Relaxed structures from a DFT study of these cases:
- a 2-atom Sn cluster on Si(111), with one H on each top Si atom
- a single Sn adatom on Si(111), with one H on each top Si atom
- a 3-atom Sn cluster on Si(111), with one H on each top Si atom
- a 4-atom Sn cluster on Si(111), with one H on each top Si atom
- a 5-atom Sn cluster on Si(111), with one H on each top Si atom
- a 6-atom Sn cluster on Si(111), with one H on each top Si atom

They can include metastable forms and reference structures, such as a clean host or a free molecule. Learned potentials proposed many of the starting structures, and made any amorphous part.

A slab (H18Si54Sn3, net moment 2 μB), relaxed in r2SCAN+rVV10 with the first 27 atoms held:
75
Lattice="11.531 0 0 -5.7655 9.9861 0 0 0 28.5" pbc="T T F"
H 1.922 1.11 2
H 5.766 1.11 2
H 9.609 1.11 2
H 0 4.438 2
H 3.844 4.438 2
H 7.687 4.438 2
H -1.922 7.767 2
H 1.922 7.767 2
H 5.766 7.767 2
Si 1.922 1.11 3.496
Si 5.766 1.11 3.496
Si 9.609 1.11 3.496
Si 0 4.438 3.496
Si 3.844 4.438 3.496
Si 7.687 4.438 3.496
Si -1.922 7.767 3.496
Si 1.922 7.767 3.496
Si 5.766 7.767 3.496
Si 0 0 4.28
Si 3.844 0 4.28
Si 7.687 0 4.28
Si -1.922 3.329 4.28
Si 1.922 3.329 4.28
Si 5.766 3.329 4.28
Si -3.844 6.657 4.28
Si 0 6.657 4.28
Si 3.844 6.657 4.28
Si 0 0 6.632
Si 3.843 -0.001 6.63
Si 7.687 -0.001 6.63
Si -1.921 3.329 6.63
Si 1.921 3.329 6.63
Si 5.765 3.329 6.624
Si -3.843 6.658 6.63
Si 0 6.658 6.63
Si 3.842 6.658 6.63
Si -0.001 2.22 7.414
Si 3.845 2.221 7.403
Si 7.685 2.221 7.403
Si -1.922 5.548 7.413
Si 1.921 5.548 7.413
Si 5.765 5.546 7.404
Si -3.844 8.877 7.415
Si -0.001 8.877 7.413
Si 3.843 8.877 7.415
Si -0.001 2.22 9.769
Si 3.847 2.222 9.752
Si 7.682 2.222 9.752
Si -1.922 5.548 9.767
Si 1.921 5.549 9.767
Si 5.765 5.544 9.753
Si -3.843 8.877 9.77
Si -0.001 8.877 9.767
Si 3.842 8.877 9.77
Si 1.929 1.116 10.512
Si 5.764 1.112 10.517
Si 9.599 1.115 10.513
Si -0.001 4.439 10.526
Si 3.844 4.438 10.517
Si 7.685 4.438 10.517
Si -1.922 7.767 10.526
Si 1.92 7.767 10.526
Si 5.765 7.758 10.514
H 1.954 1.133 12.009
H 5.764 1.119 12.013
H 9.572 1.13 12.009
H -0.001 4.437 12.023
H 3.85 4.434 12.013
H 7.679 4.434 12.013
H 5.765 7.729 12.01
H -1.923 7.768 12.023
H 1.922 7.768 12.023
Sn -4.298 9.353 14.703
Sn -0.19 1.663 14.836
Sn 4.416 9.067 14.789

A slab (H18Si54Sn3), relaxed in r2SCAN+rVV10 with the first 27 atoms held:
75
Lattice="11.531 0 0 -5.7655 9.9861 0 0 0 28.5" pbc="T T F"
H 1.922 1.11 2
H 5.766 1.11 2
H 9.609 1.11 2
H 0 4.438 2
H 3.844 4.438 2
H 7.687 4.438 2
H -1.922 7.767 2
H 1.922 7.767 2
H 5.766 7.767 2
Si 1.922 1.11 3.496
Si 5.766 1.11 3.496
Si 9.609 1.11 3.496
Si 0 4.438 3.496
Si 3.844 4.438 3.496
Si 7.687 4.438 3.496
Si -1.922 7.767 3.496
Si 1.922 7.767 3.496
Si 5.766 7.767 3.496
Si 0 0 4.28
Si 3.844 0 4.28
Si 7.687 0 4.28
Si -1.922 3.329 4.28
Si 1.922 3.329 4.28
Si 5.766 3.329 4.28
Si -3.844 6.657 4.28
Si 0 6.657 4.28
Si 3.844 6.657 4.28
Si 0 0.001 6.636
Si -1.917 3.329 6.629
Si 1.917 3.329 6.629
Si 5.766 3.336 6.617
Si 0 6.658 6.627
Si 3.847 6.656 6.634
Si 7.684 6.657 6.635
Si -1.923 9.981 6.627
Si 1.921 9.982 6.626
Si 0 2.217 7.433
Si 3.848 2.22 7.382
Si 7.683 2.22 7.381
Si -1.921 5.55 7.411
Si 1.921 5.549 7.411
Si 5.766 5.546 7.431
Si -3.845 8.876 7.428
Si -0.001 8.875 7.416
Si 3.843 8.877 7.422
Si 3.854 2.223 9.717
Si 7.678 2.221 9.716
Si 0 2.219 9.794
Si -1.919 5.549 9.76
Si 1.919 5.549 9.761
Si 5.766 5.54 9.802
Si -3.83 8.891 9.792
Si -0.001 8.879 9.769
Si 3.827 8.892 9.783
Si 1.949 1.134 10.527
Si 5.766 1.12 10.505
Si 9.583 1.132 10.526
Si 0 4.445 10.532
Si 3.83 4.423 10.518
Si 7.703 4.421 10.516
Si -1.915 7.762 10.539
Si 1.915 7.763 10.537
Si 5.761 7.779 10.505
H 5.766 1.146 12
H 2.058 1.191 12.015
H 9.475 1.183 12.014
H 3.784 4.362 12.011
H 7.752 4.355 12.008
H -0.001 4.46 12.028
H -1.908 7.757 12.035
H 1.914 7.761 12.033
H 5.731 7.851 12.077
Sn 5.826 6.293 13.642
Sn 5.805 9.482 13.57
Sn 5.917 7.938 15.812

A slab (H18Si54Sn3), relaxed in r2SCAN+rVV10 with the first 27 atoms held:
75
Lattice="11.531 0 0 -5.7655 9.9861 0 0 0 28.5" pbc="T T F"
H 1.922 1.11 2
H 5.766 1.11 2
H 9.609 1.11 2
H 0 4.438 2
H 3.844 4.438 2
H 7.687 4.438 2
H -1.922 7.767 2
H 1.922 7.767 2
H 5.766 7.767 2
Si 1.922 1.11 3.496
Si 5.766 1.11 3.496
Si 9.609 1.11 3.496
Si 0 4.438 3.496
Si 3.844 4.438 3.496
Si 7.687 4.438 3.496
Si -1.922 7.767 3.496
Si 1.922 7.767 3.496
Si 5.766 7.767 3.496
Si 0 0 4.28
Si 3.844 0 4.28
Si 7.687 0 4.28
Si -1.922 3.329 4.28
Si 1.922 3.329 4.28
Si 5.766 3.329 4.28
Si -3.844 6.657 4.28
Si 0 6.657 4.28
Si 3.844 6.657 4.28
Si 1.911 3.332 6.614
Si 5.78 3.329 6.614
Si 9.608 3.326 6.635
Si -3.841 6.664 6.631
Si -0.003 6.661 6.63
Si 3.843 6.662 6.632
Si -1.924 9.98 6.626
Si 1.925 9.984 6.639
Si 5.763 9.983 6.64
Si 3.845 2.23 7.34
Si -0.001 2.217 7.424
Si 7.69 2.216 7.431
Si -1.923 5.547 7.417
Si 1.919 5.546 7.4
Si 5.767 5.544 7.393
Si -3.846 8.88 7.436
Si 0 8.879 7.426
Si 3.843 8.877 7.451
Si 3.843 2.236 9.655
Si 1.919 5.535 9.745
Si 5.767 5.528 9.735
Si 0.013 2.215 9.786
Si 7.678 2.21 9.799
Si -1.924 5.543 9.77
Si -3.842 8.882 9.8
Si -0.007 8.879 9.782
Si 3.842 8.851 9.827
Si 1.97 1.136 10.507
Si 5.714 1.127 10.5
Si 9.616 1.098 10.546
Si 0 4.437 10.53
Si 3.843 4.424 10.489
Si 7.684 4.437 10.533
Si 1.901 7.739 10.539
Si 5.779 7.729 10.535
Si -1.922 7.759 10.542
H 2.149 1.245 11.982
H 5.54 1.199 11.979
H 3.848 4.383 11.984
H 0.012 4.45 12.027
H 7.666 4.464 12.028
H 5.781 7.599 12.03
H 1.88 7.654 12.033
H -1.915 7.751 12.038
H 9.718 1.196 12.129
Sn 11.235 0.05 13.337
Sn 8.108 0.37 13.396
Sn 3.831 9.075 15.295

A slab (H18Si54Sn3), relaxed in r2SCAN+rVV10 with the first 27 atoms held:
75
Lattice="11.531 0 0 -5.7655 9.9861 0 0 0 28.5" pbc="T T F"
H 1.922 1.11 2
H 5.766 1.11 2
H 9.609 1.11 2
H 0 4.438 2
H 3.844 4.438 2
H 7.687 4.438 2
H -1.922 7.767 2
H 1.922 7.767 2
H 5.766 7.767 2
Si 1.922 1.11 3.496
Si 5.766 1.11 3.496
Si 9.609 1.11 3.496
Si 0 4.438 3.496
Si 3.844 4.438 3.496
Si 7.687 4.438 3.496
Si -1.922 7.767 3.496
Si 1.922 7.767 3.496
Si 5.766 7.767 3.496
Si 0 0 4.28
Si 3.844 0 4.28
Si 7.687 0 4.28
Si -1.922 3.329 4.28
Si 1.922 3.329 4.28
Si 5.766 3.329 4.28
Si -3.844 6.657 4.28
Si 0 6.657 4.28
Si 3.844 6.657 4.28
Si 0.003 0.001 6.632
Si -1.917 3.332 6.629
Si 1.917 3.332 6.623
Si 5.771 3.339 6.624
Si 0 6.649 6.627
Si 3.845 6.654 6.632
Si 7.681 6.663 6.637
Si -1.928 9.978 6.624
Si 1.926 9.984 6.631
Si 0.001 2.219 7.419
Si 3.848 2.219 7.363
Si 7.689 2.222 7.404
Si 1.923 5.547 7.418
Si 5.763 5.549 7.437
Si -1.928 5.551 7.414
Si -3.846 8.88 7.439
Si -0.002 8.872 7.397
Si 3.848 8.875 7.417
Si 3.8 2.242 9.699
Si 0.032 2.21 9.771
Si 7.713 2.234 9.761
Si -1.926 5.548 9.766
Si 1.94 5.528 9.769
Si 5.734 5.536 9.799
Si -0.001 8.843 9.751
Si -3.848 8.909 9.802
Si 3.849 8.874 9.77
Si 5.738 1.119 10.359
Si 9.628 1.108 10.527
Si 0.001 4.436 10.519
Si 7.678 4.448 10.535
Si -1.934 7.767 10.533
Si 1.93 7.754 10.525
Si 5.767 7.766 10.546
Si 1.956 1.138 10.601
Si 3.83 4.396 10.59
H 5.716 1.095 11.929
H 9.608 1.111 12.025
H 0.004 4.439 12.019
H 7.706 4.425 12.031
H -1.894 7.763 12.03
H 1.913 7.77 12.022
H 5.745 7.777 12.043
Sn 1.898 1.63 13.236
Sn 3.531 4.246 13.249
H 5.277 3.539 13.364
H 3.249 0.39 13.576
Sn 4.975 1.558 13.765

A slab (H18Si54Sn3, net moment 2 μB), relaxed in PBEsol with the first 27 atoms held:
75
Lattice="11.531 0 0 -5.7655 9.9861 0 0 0 28.5" pbc="T T F"
H 1.922 1.11 2
H 5.766 1.11 2
H 9.609 1.11 2
H 0 4.438 2
H 3.844 4.438 2
H 7.687 4.438 2
H -1.922 7.767 2
H 1.922 7.767 2
H 5.766 7.767 2
Si 1.922 1.11 3.496
Si 5.766 1.11 3.496
Si 9.609 1.11 3.496
Si 0 4.438 3.496
Si 3.844 4.438 3.496
Si 7.687 4.438 3.496
Si -1.922 7.767 3.496
Si 1.922 7.767 3.496
Si 5.766 7.767 3.496
Si 0 0 4.28
Si 3.844 0 4.28
Si 7.687 0 4.28
Si -1.922 3.329 4.28
Si 1.922 3.329 4.28
Si 5.766 3.329 4.28
Si -3.844 6.657 4.28
Si 0 6.657 4.28
Si 3.844 6.657 4.28
Si 3.843 0 6.627
Si 7.688 0.002 6.622
Si 1.922 3.328 6.626
Si 5.764 3.329 6.626
Si 9.608 3.327 6.623
Si -3.844 6.657 6.627
Si 0 6.657 6.625
Si 3.845 6.657 6.626
Si -5.762 9.984 6.626
Si -0.001 2.218 7.403
Si 3.844 2.218 7.412
Si 7.686 2.22 7.408
Si -1.922 5.545 7.404
Si 1.922 5.547 7.408
Si 5.766 5.548 7.412
Si -3.84 8.874 7.418
Si 0.003 8.877 7.403
Si 3.844 8.878 7.403
Si -0.008 2.22 9.749
Si 0.007 8.88 9.748
Si 3.839 8.882 9.749
Si 3.845 2.219 9.761
Si 7.683 2.221 9.755
Si -1.921 5.54 9.75
Si 1.923 5.547 9.756
Si 5.766 5.547 9.762
Si -3.84 8.874 9.771
Si 1.914 1.115 10.507
Si 5.766 1.108 10.519
Si 9.604 1.112 10.513
Si 0.001 4.437 10.512
Si 3.843 4.438 10.519
Si 7.688 4.438 10.52
Si -1.907 7.76 10.499
Si 1.923 7.767 10.512
Si 5.756 7.77 10.508
H 1.913 1.115 12.026
H 5.763 1.098 12.027
H 9.609 1.109 12.02
H -0.003 4.435 12.019
H 3.841 4.439 12.025
H 7.695 4.443 12.028
H -1.892 7.756 12.02
H 1.922 7.772 12.018
H 5.753 7.775 12.026
Sn -3.924 7.294 13.965
Sn -2.546 9.816 14.006
Sn -4.35 9.13 16.072

A slab (H18Si54Sn3, net moment 2 μB), relaxed in rev-vdW-DF2 with the first 27 atoms held:
75
Lattice="11.531 0 0 -5.7655 9.9861 0 0 0 28.5" pbc="T T F"
H 1.922 1.11 2
H 5.766 1.11 2
H 9.609 1.11 2
H 0 4.438 2
H 3.844 4.438 2
H 7.687 4.438 2
H -1.922 7.767 2
H 1.922 7.767 2
H 5.766 7.767 2
Si 1.922 1.11 3.496
Si 5.766 1.11 3.496
Si 9.609 1.11 3.496
Si 0 4.438 3.496
Si 3.844 4.438 3.496
Si 7.687 4.438 3.496
Si -1.922 7.767 3.496
Si 1.922 7.767 3.496
Si 5.766 7.767 3.496
Si 0 0 4.28
Si 3.844 0 4.28
Si 7.687 0 4.28
Si -1.922 3.329 4.28
Si 1.922 3.329 4.28
Si 5.766 3.329 4.28
Si -3.844 6.657 4.28
Si 0 6.657 4.28
Si 3.844 6.657 4.28
Si 3.843 -0.001 6.638
Si 7.687 0.001 6.634
Si 1.922 3.329 6.637
Si 5.767 3.328 6.635
Si 9.608 3.328 6.635
Si -3.844 6.659 6.638
Si 0.001 6.657 6.637
Si 3.844 6.657 6.637
Si -5.763 9.985 6.638
Si -0.001 2.22 7.425
Si 3.846 2.219 7.427
Si 7.688 2.219 7.432
Si -1.922 5.546 7.427
Si 1.922 5.548 7.432
Si 5.766 5.546 7.428
Si -3.843 8.876 7.44
Si 0.001 8.877 7.427
Si 3.843 8.877 7.426
Si -0.003 2.221 9.782
Si 3.847 2.22 9.784
Si 7.688 2.219 9.792
Si -1.922 5.544 9.784
Si 1.923 5.547 9.791
Si 5.766 5.545 9.784
Si -3.844 8.876 9.804
Si 0.004 8.879 9.783
Si 3.84 8.878 9.782
Si 1.921 1.119 10.547
Si -1.913 7.762 10.548
Si 5.756 7.763 10.548
Si 5.766 1.109 10.558
Si 9.611 1.108 10.558
Si 0 4.437 10.557
Si 3.845 4.437 10.558
Si 7.687 4.438 10.558
Si 1.922 7.768 10.557
H 1.919 1.145 12.055
H 5.761 1.105 12.065
H 9.617 1.105 12.065
H -0.004 4.434 12.064
H 3.849 4.435 12.065
H 7.689 4.444 12.065
H -1.89 7.75 12.057
H 1.923 7.773 12.063
H 5.733 7.751 12.055
Sn -3.94 7.302 14.557
Sn -2.575 9.837 14.569
Sn -5.318 9.674 15.366

A slab (H18Si54Sn3), relaxed in PBEsol with the first 27 atoms held:
75
Lattice="11.531 0 0 -5.7655 9.9861 0 0 0 28.5" pbc="T T F"
H 1.922 1.11 2
H 5.766 1.11 2
H 9.609 1.11 2
H 0 4.438 2
H 3.844 4.438 2
H 7.687 4.438 2
H -1.922 7.767 2
H 1.922 7.767 2
H 5.766 7.767 2
Si 1.922 1.11 3.496
Si 5.766 1.11 3.496
Si 9.609 1.11 3.496
Si 0 4.438 3.496
Si 3.844 4.438 3.496
Si 7.687 4.438 3.496
Si -1.922 7.767 3.496
Si 1.922 7.767 3.496
Si 5.766 7.767 3.496
Si 0 0 4.28
Si 3.844 0 4.28
Si 7.687 0 4.28
Si -1.922 3.329 4.28
Si 1.922 3.329 4.28
Si 5.766 3.329 4.28
Si -3.844 6.657 4.28
Si 0 6.657 4.28
Si 3.844 6.657 4.28
Si 0.001 0.001 6.631
Si -1.915 3.327 6.627
Si 1.916 3.327 6.627
Si 5.766 3.332 6.613
Si 0 6.657 6.624
Si 3.847 6.656 6.629
Si 7.685 6.657 6.629
Si -1.922 9.983 6.623
Si 1.919 9.984 6.621
Si 0.001 2.215 7.433
Si 3.848 2.221 7.382
Si 7.684 2.22 7.381
Si -1.922 5.548 7.406
Si 1.922 5.548 7.406
Si 5.766 5.543 7.415
Si -3.843 8.877 7.418
Si -0.001 8.875 7.408
Si 3.841 8.878 7.409
Si 3.855 2.225 9.719
Si 7.68 2.222 9.718
Si 0.001 2.215 9.792
Si -1.919 5.548 9.753
Si 1.921 5.548 9.753
Si 5.767 5.541 9.777
Si -3.826 8.892 9.777
Si -0.001 8.88 9.757
Si 3.823 8.893 9.763
Si 1.947 1.129 10.527
Si 5.767 1.118 10.497
Si 9.587 1.126 10.526
Si 0.001 4.444 10.521
Si 3.837 4.431 10.511
Si 7.698 4.429 10.508
Si -1.915 7.762 10.526
Si 1.915 7.763 10.521
Si 5.761 7.781 10.462
H 5.767 1.135 12.004
H 2.053 1.17 12.032
H 9.485 1.158 12.03
H 3.824 4.399 12.02
H 7.715 4.391 12.017
H 0.001 4.462 12.028
H -1.912 7.761 12.032
H 1.918 7.766 12.028
H 5.696 7.823 12.059
Sn 5.811 9.513 13.344
Sn 5.841 6.316 13.524
Sn 5.942 8.041 15.652

A slab (H18Si54Sn3), relaxed in rev-vdW-DF2 with the first 27 atoms held:
75
Lattice="11.531 0 0 -5.7655 9.9861 0 0 0 28.5" pbc="T T F"
H 1.922 1.11 2
H 5.766 1.11 2
H 9.609 1.11 2
H 0 4.438 2
H 3.844 4.438 2
H 7.687 4.438 2
H -1.922 7.767 2
H 1.922 7.767 2
H 5.766 7.767 2
Si 1.922 1.11 3.496
Si 5.766 1.11 3.496
Si 9.609 1.11 3.496
Si 0 4.438 3.496
Si 3.844 4.438 3.496
Si 7.687 4.438 3.496
Si -1.922 7.767 3.496
Si 1.922 7.767 3.496
Si 5.766 7.767 3.496
Si 0 0 4.28
Si 3.844 0 4.28
Si 7.687 0 4.28
Si -1.922 3.329 4.28
Si 1.922 3.329 4.28
Si 5.766 3.329 4.28
Si -3.844 6.657 4.28
Si 0 6.657 4.28
Si 3.844 6.657 4.28
Si 0 0.001 6.644
Si -1.917 3.329 6.636
Si 1.917 3.329 6.637
Si 5.766 3.336 6.624
Si 0 6.658 6.635
Si 3.847 6.657 6.642
Si 7.684 6.657 6.642
Si -1.922 9.981 6.634
Si 1.921 9.981 6.633
Si 0 2.217 7.449
Si 3.849 2.22 7.398
Si 7.683 2.219 7.397
Si -1.921 5.55 7.428
Si 1.921 5.549 7.428
Si 5.766 5.545 7.447
Si -3.845 8.876 7.444
Si 0 8.875 7.433
Si 3.843 8.877 7.439
Si 3.855 2.222 9.74
Si 7.678 2.221 9.739
Si 0 2.219 9.817
Si -1.919 5.549 9.784
Si 1.92 5.549 9.785
Si 5.766 5.54 9.823
Si -3.83 8.89 9.814
Si -0.001 8.879 9.792
Si 3.828 8.89 9.806
Si 5.766 1.12 10.537
Si 3.83 4.423 10.549
Si 7.703 4.421 10.547
Si 5.762 7.779 10.539
Si 1.95 1.133 10.558
Si 9.583 1.131 10.557
Si 0.001 4.444 10.565
Si -1.915 7.762 10.571
Si 1.916 7.763 10.569
H 5.767 1.146 12.043
H 7.747 4.358 12.05
H 2.056 1.187 12.057
H 9.478 1.18 12.056
H 3.791 4.365 12.053
H 0 4.46 12.071
H -1.907 7.757 12.078
H 1.913 7.761 12.075
H 5.737 7.82 12.12
Sn 5.805 9.496 13.612
Sn 5.827 6.259 13.721
Sn 5.904 7.954 15.895

A slab (H18Si54Sn4), relaxed in r2SCAN+rVV10 with the first 27 atoms held:
76
Lattice="11.531 0 0 -5.7655 9.9861 0 0 0 28.5" pbc="T T F"
H 1.922 1.11 2
H 5.766 1.11 2
H 9.609 1.11 2
H 0 4.438 2
H 3.844 4.438 2
H 7.687 4.438 2
H -1.922 7.767 2
H 1.922 7.767 2
H 5.766 7.767 2
Si 1.922 1.11 3.496
Si 5.766 1.11 3.496
Si 9.609 1.11 3.496
Si 0 4.438 3.496
Si 3.844 4.438 3.496
Si 7.687 4.438 3.496
Si -1.922 7.767 3.496
Si 1.922 7.767 3.496
Si 5.766 7.767 3.496
Si 0 0 4.28
Si 3.844 0 4.28
Si 7.687 0 4.28
Si -1.922 3.329 4.28
Si 1.922 3.329 4.28
Si 5.766 3.329 4.28
Si -3.844 6.657 4.28
Si 0 6.657 4.28
Si 3.844 6.657 4.28
Si 3.842 0 6.632
Si 7.682 0.001 6.632
Si 11.527 0.002 6.633
Si 1.918 3.33 6.634
Si 5.763 3.331 6.634
Si 9.606 3.33 6.634
Si -3.845 6.66 6.633
Si -0.003 6.661 6.632
Si 3.841 6.66 6.634
Si -0.006 2.222 7.43
Si 3.839 2.22 7.422
Si 7.682 2.22 7.424
Si -1.925 5.551 7.424
Si 1.915 5.552 7.423
Si 5.762 5.552 7.428
Si -3.848 8.881 7.423
Si -0.006 8.879 7.433
Si 3.836 8.881 7.424
Si -0.009 2.223 9.786
Si 3.836 2.21 9.777
Si 7.68 2.218 9.778
Si -1.925 5.553 9.778
Si 1.903 5.559 9.778
Si 5.769 5.56 9.786
Si -3.848 8.884 9.776
Si -0.009 8.88 9.791
Si 3.831 8.885 9.777
Si 3.832 4.442 10.497
Si 7.686 4.437 10.538
Si 5.754 7.786 10.537
Si 1.909 1.114 10.556
Si 5.758 1.116 10.558
Si 9.598 1.115 10.555
Si -0.011 4.442 10.556
Si -1.936 7.77 10.554
Si 1.914 7.775 10.558
H 3.813 4.431 12.016
H 7.705 4.429 12.037
H 5.753 7.811 12.036
H 1.915 1.112 12.051
H 5.752 1.128 12.053
H 9.592 1.114 12.05
H -0.013 4.45 12.052
H -1.95 7.766 12.052
H 1.919 7.768 12.053
Sn 3.717 4.328 14.358
Sn 6.543 4.323 14.664
Sn 4.996 6.853 14.652
Sn -3.762 6.813 15.111

A slab (H18Si54Sn4), relaxed in r2SCAN+rVV10 with the first 27 atoms held:
76
Lattice="11.531 0 0 -5.7655 9.9861 0 0 0 28.5" pbc="T T F"
H 1.922 1.11 2
H 5.766 1.11 2
H 9.609 1.11 2
H 0 4.438 2
H 3.844 4.438 2
H 7.687 4.438 2
H -1.922 7.767 2
H 1.922 7.767 2
H 5.766 7.767 2
Si 1.922 1.11 3.496
Si 5.766 1.11 3.496
Si 9.609 1.11 3.496
Si 0 4.438 3.496
Si 3.844 4.438 3.496
Si 7.687 4.438 3.496
Si -1.922 7.767 3.496
Si 1.922 7.767 3.496
Si 5.766 7.767 3.496
Si 0 0 4.28
Si 3.844 0 4.28
Si 7.687 0 4.28
Si -1.922 3.329 4.28
Si 1.922 3.329 4.28
Si 5.766 3.329 4.28
Si -3.844 6.657 4.28
Si 0 6.657 4.28
Si 3.844 6.657 4.28
Si 3.841 0.002 6.633
Si 7.684 0.001 6.633
Si 11.527 0.003 6.634
Si 1.918 3.331 6.634
Si 5.764 3.333 6.63
Si 9.606 3.331 6.633
Si -0.003 6.66 6.634
Si 3.842 6.658 6.632
Si 7.683 6.657 6.631
Si -0.007 2.223 7.432
Si 3.841 2.224 7.421
Si 7.68 2.223 7.422
Si -1.928 5.552 7.426
Si 1.918 5.552 7.426
Si 5.76 5.551 7.433
Si -3.849 8.877 7.422
Si -0.005 8.879 7.43
Si 3.838 8.877 7.425
Si -0.018 2.228 9.791
Si 3.849 2.231 9.774
Si 7.675 2.226 9.774
Si -1.933 5.554 9.78
Si 1.917 5.555 9.78
Si 5.758 5.552 9.791
Si -3.852 8.867 9.775
Si -0.008 8.881 9.786
Si 3.834 8.875 9.778
Si 1.921 1.113 10.498
Si 9.586 1.108 10.54
Si -0.01 4.454 10.544
Si 5.758 1.114 10.555
Si 3.832 4.445 10.558
Si 7.679 4.442 10.555
Si -1.931 7.772 10.556
Si 1.911 7.772 10.556
Si 5.752 7.774 10.558
H 1.939 1.095 12.012
H 9.557 1.098 12.037
H -0.014 4.476 12.043
H 5.756 1.124 12.051
H 3.823 4.436 12.054
H 7.685 4.434 12.052
H -1.942 7.775 12.052
H 1.914 7.773 12.052
H 5.753 7.786 12.053
Sn 2.46 1.463 14.326
Sn -0.187 0.513 14.722
Sn 0.418 3.413 14.668
Sn 9.323 2.451 14.972

A slab (H18Si54Sn4), relaxed in r2SCAN+rVV10 with the first 27 atoms held:
76
Lattice="11.531 0 0 -5.7655 9.9861 0 0 0 28.5" pbc="T T F"
H 1.922 1.11 2
H 5.766 1.11 2
H 9.609 1.11 2
H 0 4.438 2
H 3.844 4.438 2
H 7.687 4.438 2
H -1.922 7.767 2
H 1.922 7.767 2
H 5.766 7.767 2
Si 1.922 1.11 3.496
Si 5.766 1.11 3.496
Si 9.609 1.11 3.496
Si 0 4.438 3.496
Si 3.844 4.438 3.496
Si 7.687 4.438 3.496
Si -1.922 7.767 3.496
Si 1.922 7.767 3.496
Si 5.766 7.767 3.496
Si 0 0 4.28
Si 3.844 0 4.28
Si 7.687 0 4.28
Si -1.922 3.329 4.28
Si 1.922 3.329 4.28
Si 5.766 3.329 4.28
Si -3.844 6.657 4.28
Si 0 6.657 4.28
Si 3.844 6.657 4.28
Si 3.839 0 6.631
Si 7.684 0.002 6.633
Si 11.529 0 6.632
Si 1.918 3.332 6.634
Si 5.763 3.33 6.633
Si 9.605 3.33 6.633
Si -3.846 6.662 6.63
Si -0.003 6.66 6.633
Si 3.839 6.659 6.634
Si -0.006 2.22 7.424
Si 3.838 2.22 7.421
Si 7.682 2.222 7.43
Si -1.929 5.552 7.421
Si 1.915 5.551 7.434
Si 5.763 5.553 7.42
Si -3.849 8.88 7.432
Si -0.006 8.881 7.426
Si 3.839 8.88 7.426
Si -0.01 2.217 9.777
Si 3.836 2.211 9.775
Si 7.679 2.224 9.785
Si -1.936 5.556 9.773
Si 1.906 5.556 9.794
Si 5.771 5.56 9.772
Si -3.851 8.881 9.79
Si -0.011 8.883 9.779
Si 3.838 8.883 9.78
Si -0.025 4.437 10.535
Si 3.845 4.441 10.502
Si 1.912 7.783 10.544
Si 1.909 1.117 10.556
Si 5.757 1.115 10.555
Si 9.598 1.115 10.555
Si 7.679 4.443 10.555
Si -1.93 7.771 10.555
Si 5.753 7.774 10.557
H -0.057 4.425 12.034
H 3.871 4.422 12.014
H 7.677 4.453 12.05
H 1.908 7.805 12.044
H 1.909 1.129 12.052
H 5.746 1.118 12.05
H 9.602 1.116 12.05
H -1.924 7.763 12.051
H 5.745 7.764 12.053
Sn 4.404 4.918 14.359
Sn 1.852 3.734 14.721
Sn 2.196 6.678 14.663
Sn -0.348 5.484 14.848

A slab (H18Si54Sn4), relaxed in r2SCAN+rVV10 with the first 27 atoms held:
76
Lattice="11.531 0 0 -5.7655 9.9861 0 0 0 28.5" pbc="T T F"
H 1.922 1.11 2
H 5.766 1.11 2
H 9.609 1.11 2
H 0 4.438 2
H 3.844 4.438 2
H 7.687 4.438 2
H -1.922 7.767 2
H 1.922 7.767 2
H 5.766 7.767 2
Si 1.922 1.11 3.496
Si 5.766 1.11 3.496
Si 9.609 1.11 3.496
Si 0 4.438 3.496
Si 3.844 4.438 3.496
Si 7.687 4.438 3.496
Si -1.922 7.767 3.496
Si 1.922 7.767 3.496
Si 5.766 7.767 3.496
Si 0 0 4.28
Si 3.844 0 4.28
Si 7.687 0 4.28
Si -1.922 3.329 4.28
Si 1.922 3.329 4.28
Si 5.766 3.329 4.28
Si -3.844 6.657 4.28
Si 0 6.657 4.28
Si 3.844 6.657 4.28
Si 3.843 0.002 6.629
Si 11.529 0.001 6.628
Si -1.922 3.33 6.631
Si 1.922 3.329 6.63
Si 5.764 3.328 6.63
Si -3.843 6.657 6.631
Si -0.001 6.657 6.631
Si 3.842 6.66 6.628
Si 1.925 9.984 6.626
Si -0.001 2.219 7.411
Si 3.842 2.22 7.414
Si 7.687 2.216 7.403
Si -1.923 5.549 7.421
Si 1.922 5.549 7.411
Si 5.763 5.549 7.407
Si -3.846 8.879 7.407
Si 0.002 8.878 7.404
Si 3.843 8.877 7.417
Si -0.002 2.218 9.763
Si 3.843 2.22 9.767
Si 7.685 2.207 9.753
Si -1.92 5.55 9.781
Si 1.922 5.551 9.763
Si 5.755 5.553 9.759
Si -3.851 8.883 9.758
Si 0.008 8.884 9.753
Si 3.843 8.877 9.772
Si 1.92 1.112 10.525
Si 5.763 1.111 10.525
Si 9.608 1.112 10.526
Si 0.006 4.435 10.519
Si 3.84 4.439 10.526
Si 7.674 4.428 10.486
Si -1.92 7.786 10.495
Si 1.919 7.768 10.526
Si 5.766 7.768 10.528
H 1.918 1.106 12.021
H 5.772 1.106 12.021
H 9.601 1.124 12.023
H 0.024 4.425 12.019
H 3.845 4.443 12.022
H 7.64 4.404 11.993
H -1.915 7.827 11.997
H 1.905 7.768 12.023
H 5.775 7.763 12.024
Sn 7.953 3.706 14.469
Sn -1.048 4.962 14.645
Sn -1.05 7.785 14.604
Sn -3.569 6.524 14.688
